Relaxed structures: Pnnm Ti2Se(100) on P-4m2 HgCdTe2(100) [zincblende (110)]

2 cells of Ti2Se(100) on 3 of HgCdTe2(100), with [001] along [001]; the film is strained by −4.5% and −4.6% in the plane and +3.8% along its normal. The learned potential PET-MAD placed the film on the substrate, for up to three pairs of terminations. DFT then relaxed up to 6 Å on each side of the interface, with the rest of the substrate held and the rest of the film rigid, and the same atoms of each slab alone.

The interface (15 Cd, 15 Hg, 24 Se, 30 Te and 48 Ti atoms), relaxed in r2SCAN+rVV10:
132
Lattice="0 6.5552 0 -13.8267 0 0 0 0 48" pbc="T T F"
Te -13.823 1.51 6.863
Te -9.214 1.51 6.863
Te -4.606 1.51 6.863
Cd -11.519 2.846 7.683
Cd -6.91 2.846 7.683
Cd -2.301 2.846 7.683
Hg -13.824 0.12 9.286
Hg -9.215 0.12 9.286
Hg -4.606 0.12 9.286
Te -11.521 4.975 9.454
Te -6.913 4.975 9.454
Te -2.304 4.975 9.454
Te -9.218 1.646 11.708
Te -4.609 1.646 11.708
Te 0 1.646 11.708
Cd -11.522 3.278 11.708
Cd -6.913 3.278 11.708
Cd -2.304 3.278 11.708
Hg -9.218 0 14.013
Hg -4.609 0 14.013
Hg 0 0 14.013
Te -11.522 4.909 14.013
Te -6.913 4.909 14.013
Te -2.304 4.909 14.013
Te -9.218 1.646 16.317
Te -4.609 1.646 16.317
Te 0 1.646 16.317
Cd -11.522 3.278 16.317
Cd -6.913 3.278 16.317
Cd -2.304 3.278 16.317
Hg -9.218 0 18.622
Hg -4.609 0 18.622
Hg 0 0 18.622
Te -11.522 4.909 18.622
Te -6.913 4.909 18.622
Te -2.304 4.909 18.622
Te -9.218 1.646 20.926
Te -4.609 1.646 20.926
Te 0 1.646 20.926
Cd -11.522 3.278 20.926
Cd -6.913 3.278 20.926
Cd -2.304 3.278 20.926
Hg -9.218 0 23.23
Hg -4.609 0 23.23
Hg 0 0 23.23
Te -11.522 4.909 23.23
Te -6.913 4.909 23.23
Te -2.304 4.909 23.23
Te -9.179 1.83 25.265
Cd -2.115 3.048 25.345
Cd -11.688 3.168 25.422
Cd -6.738 3.287 25.543
Te -13.775 1.344 25.702
Te -4.493 1.62 25.721
Hg -1.293 5.225 26.88
Hg -9.529 0.25 27.572
Te -11.435 3.644 28.336
Te -7.588 3.682 28.332
Hg -4.52 1.799 28.582
Te -4.127 5.183 28.911
Se -0.587 0.296 29.56
Se -0.718 3.55 29.674
Ti -9.694 1.996 29.818
Ti -9.658 5.218 29.778
Ti -12.636 1.926 30.359
Ti -12.665 5.217 30.377
Ti -6.673 2.001 30.551
Ti -6.577 5.193 30.586
Ti -4.385 3.44 30.944
Ti -2.086 5.244 30.942
Ti -4.423 0.415 30.987
Ti -1.993 1.889 31.013
Se -8.38 0.306 31.177
Se -8.452 3.599 31.344
Ti -10.915 0.284 31.779
Ti -10.98 3.585 31.808
Ti -0.049 0.29 32.336
Ti -0.056 3.565 32.341
Se -2.639 0.284 32.827
Se -2.636 3.577 32.805
Ti -6.575 0.298 33.047
Ti -6.564 3.576 33.069
Ti -8.809 1.918 33.174
Ti -8.797 5.247 33.182
Ti -4.471 1.938 33.408
Ti -4.487 5.208 33.397
Ti -12.152 1.935 33.836
Ti -12.157 5.212 33.834
Ti -1.462 1.934 34.29
Ti -1.465 5.205 34.286
Se -10.348 0.299 34.355
Se -10.336 3.577 34.356
Se -6.678 1.933 34.992
Se -6.678 5.217 34.994
Se -13.633 0.294 35.142
Se -13.628 3.571 35.142
Ti -8.353 0.298 35.814
Se -3.427 1.933 35.795
Ti -8.353 3.575 35.814
Se -3.427 5.211 35.795
Ti -5.242 0.295 36.38
Ti -5.242 3.573 36.38
Ti -11.398 0.298 36.679
Ti -11.398 3.576 36.679
Ti -1.923 0.294 36.998
Ti -1.923 3.572 36.998
Ti -13.504 1.934 37.057
Ti -13.504 5.211 37.057
Se -9.548 1.936 37.257
Se -9.548 5.213 37.257
Ti -7.016 1.934 37.811
Ti -7.016 5.212 37.811
Ti -4.036 1.933 38.407
Ti -4.036 5.211 38.407
Se -1.439 1.935 38.942
Se -1.439 5.213 38.942
Ti -11.357 1.936 39.002
Ti -11.357 5.214 39.002
Ti -9.068 0.296 39.123
Ti -9.068 3.574 39.123
Ti -13.427 0.299 39.386
Ti -13.427 3.576 39.386
Ti -5.886 0.298 39.768
Ti -5.886 3.575 39.768
Ti -2.821 0.297 40.181
Ti -2.821 3.574 40.181
Se -7.723 1.937 40.495
Se -7.723 5.215 40.495
Se -11.193 0.296 40.827
Se -11.193 3.573 40.827
Se -4.422 1.936 41.174
Se -4.422 5.213 41.174

The strained slab of Pnnm Ti2Se(100) alone (24 Se and 48 Ti atoms), relaxed in r2SCAN+rVV10:
72
Lattice="0 6.5552 0 -13.8267 0 0 0 0 25.6" pbc="T T F"
Se -0.602 0.286 6.994
Se -0.601 3.563 6.994
Ti -9.903 1.925 7.345
Ti -9.903 5.203 7.345
Ti -12.658 1.925 7.869
Ti -12.658 5.202 7.869
Ti -6.405 1.925 8.175
Ti -6.405 5.203 8.175
Ti -4.329 0.286 8.252
Ti -4.329 3.563 8.252
Ti -2.023 1.925 8.357
Ti -2.023 5.202 8.357
Se -8.345 0.286 8.483
Se -8.345 3.564 8.483
Ti -10.895 0.286 9.175
Ti -10.895 3.564 9.175
Ti -0.063 0.286 9.748
Ti -0.063 3.563 9.748
Se -2.641 0.286 10.186
Se -2.641 3.563 10.187
Ti -6.558 0.286 10.415
Ti -6.558 3.564 10.415
Ti -8.8 1.925 10.489
Ti -8.8 5.203 10.489
Ti -4.466 1.925 10.746
Ti -4.466 5.202 10.746
Ti -12.139 1.925 11.213
Ti -12.139 5.202 11.213
Se -10.312 0.286 11.709
Ti -1.456 1.924 11.664
Se -10.312 3.564 11.709
Ti -1.456 5.202 11.664
Se -6.666 1.925 12.356
Se -6.666 5.203 12.356
Se -13.622 0.285 12.514
Se -13.622 3.563 12.514
Ti -8.341 0.288 13.181
Se -3.416 1.923 13.162
Ti -8.341 3.565 13.181
Se -3.416 5.201 13.162
Ti -5.23 0.285 13.747
Ti -5.23 3.563 13.747
Ti -11.387 0.288 14.046
Ti -11.387 3.566 14.046
Ti -1.912 0.284 14.364
Ti -13.493 1.924 14.424
Ti -1.912 3.562 14.364
Ti -13.493 5.201 14.424
Se -9.537 1.926 14.624
Se -9.537 5.203 14.624
Ti -7.004 1.924 15.178
Ti -7.004 5.202 15.178
Ti -4.024 1.923 15.774
Ti -4.024 5.201 15.774
Se -1.427 1.925 16.309
Se -1.427 5.203 16.309
Ti -11.345 1.926 16.369
Ti -11.345 5.204 16.369
Ti -9.056 0.286 16.49
Ti -9.056 3.564 16.49
Ti -13.416 0.289 16.753
Ti -13.416 3.566 16.753
Ti -5.874 0.288 17.135
Ti -5.874 3.565 17.135
Ti -2.81 0.287 17.547
Ti -2.81 3.564 17.547
Se -7.712 1.927 17.861
Se -7.712 5.205 17.861
Se -11.181 0.286 18.194
Se -11.181 3.563 18.194
Se -4.411 1.926 18.541
Se -4.411 5.204 18.541

The interface (15 Cd, 15 Hg, 24 Se, 30 Te and 48 Ti atoms), relaxed in r2SCAN+rVV10:
132
Lattice="0 6.5552 0 -13.8267 0 0 0 0 48" pbc="T T F"
Te -11.525 4.779 6.881
Te -6.916 4.779 6.881
Te -2.307 4.779 6.881
Hg -9.219 6.106 7.68
Hg -4.61 6.106 7.68
Hg -0.001 6.106 7.68
Cd -11.52 3.359 9.322
Cd -6.911 3.359 9.322
Cd -2.302 3.359 9.322
Te -13.825 1.704 9.423
Te -9.216 1.704 9.423
Te -4.607 1.704 9.423
Hg -9.218 0 11.704
Hg -4.609 0 11.704
Hg 0 0 11.704
Te -11.522 4.909 11.704
Te -6.913 4.909 11.704
Te -2.304 4.909 11.704
Te -9.218 1.646 14.008
Te -4.609 1.646 14.008
Te 0 1.646 14.008
Cd -11.522 3.278 14.008
Cd -6.913 3.278 14.008
Cd -2.304 3.278 14.008
Hg -9.218 0 16.313
Hg -4.609 0 16.313
Hg 0 0 16.313
Te -11.522 4.909 16.313
Te -6.913 4.909 16.313
Te -2.304 4.909 16.313
Te -9.218 1.646 18.617
Te -4.609 1.646 18.617
Te 0 1.646 18.617
Cd -11.522 3.278 18.617
Cd -6.913 3.278 18.617
Cd -2.304 3.278 18.617
Hg -9.218 0 20.922
Hg -4.609 0 20.922
Hg 0 0 20.922
Te -11.522 4.909 20.922
Te -6.913 4.909 20.922
Te -2.304 4.909 20.922
Te -9.218 1.646 23.226
Te -4.609 1.646 23.226
Te 0 1.646 23.226
Cd -11.522 3.278 23.226
Cd -6.913 3.278 23.226
Cd -2.304 3.278 23.226
Te -2.239 5.095 25.264
Hg -13.548 6.508 25.466
Hg -4.754 6.546 25.48
Te -6.94 4.712 25.627
Te -11.247 4.968 25.694
Hg -9.07 0.261 25.933
Cd -7.858 2.401 26.92
Cd -2.617 3.494 27.477
Te -0.705 0.363 28.326
Te -4.541 0.351 28.377
Cd -11.468 5.008 28.505
Te -11.076 1.893 28.894
Se -7.552 3.556 29.527
Se -7.675 0.259 29.656
Ti -2.771 1.935 29.778
Ti -2.808 5.226 29.807
Ti -5.796 1.927 30.379
Ti -5.769 5.181 30.351
Ti -13.538 1.899 30.575
Ti -13.625 5.257 30.559
Ti -11.345 0.147 30.934
Ti -9.045 1.944 30.935
Ti -11.389 3.683 30.986
Ti -8.962 5.155 30.99
Se -1.505 3.563 31.184
Se -1.581 0.3 31.333
Ti -4.111 0.285 31.786
Ti -4.044 3.547 31.773
Ti -7.016 0.269 32.33
Ti -7.01 3.549 32.326
Se -9.595 0.283 32.793
Se -9.597 3.546 32.813
Ti -13.531 3.555 33.044
Ti -13.521 0.28 33.062
Ti -1.93 1.948 33.176
Ti -1.94 5.178 33.169
Ti -11.443 1.913 33.389
Ti -11.428 5.2 33.4
Ti -5.29 1.916 33.821
Ti -5.285 5.194 33.824
Se -3.47 0.281 34.343
Ti -8.424 1.911 34.274
Se -3.48 3.558 34.346
Ti -8.421 5.196 34.278
Se -13.636 1.92 34.986
Se -13.636 5.192 34.984
Se -6.76 0.277 35.132
Se -6.766 3.555 35.132
Ti -1.485 0.277 35.805
Se -10.386 1.918 35.786
Ti -1.485 3.554 35.805
Se -10.386 5.196 35.786
Ti -12.2 0.279 36.37
Ti -12.2 3.556 36.37
Ti -4.53 0.276 36.669
Ti -4.53 3.553 36.669
Ti -8.882 0.28 36.988
Ti -6.636 1.918 37.048
Ti -8.882 3.558 36.988
Ti -6.636 5.196 37.048
Se -2.68 1.916 37.247
Se -2.68 5.194 37.247
Ti -0.147 1.918 37.802
Ti -0.147 5.195 37.802
Ti -10.994 1.918 38.397
Ti -10.994 5.196 38.397
Se -8.397 1.916 38.932
Se -8.397 5.194 38.932
Ti -4.488 1.915 38.993
Ti -4.488 5.193 38.993
Ti -2.199 0.278 39.114
Ti -2.199 3.555 39.114
Ti -6.559 0.275 39.377
Ti -6.559 3.553 39.377
Ti -12.844 0.277 39.759
Ti -12.844 3.554 39.759
Ti -9.78 0.278 40.171
Ti -9.78 3.555 40.171
Se -0.855 1.915 40.485
Se -0.855 5.192 40.485
Se -4.324 0.278 40.817
Se -4.324 3.556 40.817
Se -11.38 1.916 41.165
Se -11.38 5.194 41.165

The interface (15 Cd, 15 Hg, 24 Se, 30 Te and 48 Ti atoms), relaxed in r2SCAN+rVV10:
132
Lattice="0 6.5552 0 -13.8267 0 0 0 0 48" pbc="T T F"
Te -13.823 1.51 6.724
Te -9.214 1.51 6.724
Te -4.606 1.51 6.724
Cd -11.519 2.846 7.544
Cd -6.91 2.846 7.544
Cd -2.301 2.846 7.544
Hg -13.824 0.12 9.147
Hg -9.215 0.12 9.147
Hg -4.606 0.12 9.147
Te -11.521 4.975 9.315
Te -6.913 4.975 9.315
Te -2.304 4.975 9.315
Te -9.218 1.646 11.569
Te -4.609 1.646 11.569
Te 0 1.646 11.569
Cd -11.522 3.278 11.569
Cd -6.913 3.278 11.569
Cd -2.304 3.278 11.569
Hg -9.218 0 13.874
Hg -4.609 0 13.874
Hg 0 0 13.874
Te -11.522 4.909 13.874
Te -6.913 4.909 13.874
Te -2.304 4.909 13.874
Te -9.218 1.646 16.178
Te -4.609 1.646 16.178
Te 0 1.646 16.178
Cd -11.522 3.278 16.178
Cd -6.913 3.278 16.178
Cd -2.304 3.278 16.178
Hg -9.218 0 18.483
Hg -4.609 0 18.483
Hg 0 0 18.483
Te -11.522 4.909 18.483
Te -6.913 4.909 18.483
Te -2.304 4.909 18.483
Te -9.218 1.646 20.787
Te -4.609 1.646 20.787
Te 0 1.646 20.787
Cd -11.522 3.278 20.787
Cd -6.913 3.278 20.787
Cd -2.304 3.278 20.787
Hg -9.218 0 23.092
Hg -4.609 0 23.092
Hg 0 0 23.092
Te -11.522 4.909 23.092
Te -6.913 4.909 23.092
Te -2.304 4.909 23.092
Cd -11.611 2.851 24.913
Cd -2.231 2.904 25.219
Cd -6.799 3.13 25.276
Te -4.62 1.385 25.501
Te -9.164 1.649 25.545
Te -13.76 1.32 25.584
Te -2.384 5.222 26.822
Hg -4.994 4.523 26.961
Hg -9.679 1.925 28.348
Te -10.07 5.192 28.35
Hg -6.894 3.646 28.727
Te -6.548 0.327 29.131
Se -13.667 1.983 29.196
Se -13.753 5.28 29.212
Se -3.172 1.998 29.81
Ti -11.884 0.303 29.863
Ti -11.938 3.667 29.907
Se -3.142 5.267 29.916
Ti -1.332 0.358 30.591
Ti -1.323 3.624 30.58
Ti -9.055 0.287 30.695
Ti -9.144 3.639 30.671
Ti -6.907 2.122 31.145
Ti -4.578 0.338 31.157
Ti -4.491 3.64 31.226
Ti -6.889 5.157 31.224
Se -10.835 1.971 31.464
Se -10.848 5.268 31.54
Ti -13.37 1.982 31.927
Ti -13.372 5.277 31.926
Ti -2.533 1.991 32.547
Ti -2.531 5.261 32.592
Se -5.113 1.979 33.01
Se -5.102 5.271 33.038
Ti -9.024 1.985 33.252
Ti -9.01 5.261 33.265
Ti -11.268 0.359 33.378
Ti -11.279 3.607 33.365
Ti -6.947 0.352 33.609
Ti -6.929 3.618 33.629
Ti -0.777 0.348 33.964
Ti -0.773 3.624 33.968
Ti -3.907 0.352 34.476
Se -12.822 1.984 34.541
Ti -3.905 3.618 34.484
Se -12.816 5.261 34.537
Se -9.143 0.346 35.194
Se -9.143 3.623 35.194
Se -2.231 1.985 35.334
Se -2.231 5.263 35.334
Se -5.865 0.344 35.983
Ti -10.808 1.986 35.97
Se -5.865 3.621 35.983
Ti -10.808 5.263 35.97
Ti -7.683 1.983 36.552
Ti -7.683 5.261 36.552
Ti -0.029 1.987 36.911
Ti -0.029 5.264 36.911
Ti -2.1 0.345 37.215
Ti -4.36 1.982 37.197
Ti -2.1 3.623 37.215
Ti -4.36 5.259 37.197
Se -12.036 0.346 37.404
Se -12.036 3.624 37.404
Ti -9.477 0.343 37.972
Ti -9.477 3.621 37.972
Ti -6.467 0.343 38.583
Ti -6.467 3.62 38.583
Se -3.832 0.343 39.15
Ti -11.416 1.984 39.177
Se -3.832 3.62 39.15
Ti -11.416 5.261 39.177
Ti -13.654 0.346 39.411
Ti -1.912 1.982 39.415
Ti -13.654 3.623 39.411
Ti -1.912 5.26 39.415
Ti -8.333 1.984 39.94
Ti -8.333 5.262 39.94
Ti -5.258 1.981 40.34
Ti -5.258 5.259 40.34
Se -10.206 0.346 40.661
Se -10.206 3.624 40.661
Se -6.875 0.344 41.331
Se -6.875 3.621 41.331

The strained slab of Pnnm Ti2Se(100) alone (24 Se and 48 Ti atoms), relaxed in r2SCAN+rVV10:
72
Lattice="0 6.5552 0 -13.8267 0 0 0 0 25.6" pbc="T T F"
Se -13.722 1.962 6.691
Se -13.722 5.24 6.691
Se -3.231 1.962 7.358
Se -3.231 5.24 7.358
Ti -12.077 0.324 7.654
Ti -12.077 3.601 7.654
Ti -1.369 0.324 8.094
Ti -1.369 3.601 8.094
Ti -8.796 0.323 8.582
Ti -6.743 1.964 8.644
Ti -8.797 3.601 8.582
Ti -6.743 5.238 8.644
Ti -4.504 0.323 8.812
Ti -4.503 3.601 8.812
Se -10.713 1.962 8.937
Se -10.713 5.24 8.937
Ti -13.329 1.963 9.437
Ti -13.329 5.24 9.437
Ti -2.531 1.962 10.092
Ti -2.531 5.24 10.092
Se -5.094 1.962 10.617
Se -5.094 5.24 10.617
Ti -8.982 1.962 10.824
Ti -8.982 5.24 10.824
Ti -11.254 0.324 10.87
Ti -11.254 3.602 10.87
Ti -6.911 0.323 11.144
Ti -6.912 3.601 11.144
Ti -0.758 0.324 11.486
Ti -0.758 3.602 11.486
Se -12.781 1.963 12.047
Se -12.781 5.24 12.047
Ti -3.875 0.323 12.05
Ti -3.875 3.601 12.05
Se -9.119 0.323 12.739
Se -9.119 3.601 12.739
Se -2.208 1.963 12.879
Se -2.208 5.24 12.879
Se -5.842 0.321 13.528
Ti -10.784 1.964 13.515
Se -5.842 3.599 13.528
Ti -10.784 5.241 13.515
Ti -7.66 1.961 14.098
Ti -7.66 5.238 14.098
Ti -0.005 1.965 14.457
Ti -0.005 5.242 14.457
Ti -4.336 1.959 14.742
Ti -4.336 5.237 14.742
Ti -2.076 0.323 14.76
Ti -2.076 3.601 14.76
Se -12.012 0.324 14.949
Se -12.012 3.602 14.949
Ti -9.453 0.321 15.517
Ti -9.453 3.599 15.517
Ti -6.443 0.32 16.128
Ti -6.443 3.598 16.128
Se -3.808 0.321 16.696
Ti -11.392 1.961 16.722
Se -3.808 3.598 16.696
Ti -11.392 5.239 16.722
Ti -13.63 0.324 16.956
Ti -1.888 1.96 16.961
Ti -13.63 3.601 16.956
Ti -1.888 5.237 16.961
Ti -8.309 1.962 17.485
Ti -8.309 5.239 17.485
Ti -5.234 1.959 17.885
Ti -5.234 5.237 17.885
Se -10.182 0.324 18.206
Se -10.182 3.602 18.206
Se -6.851 0.321 18.876
Se -6.851 3.599 18.876
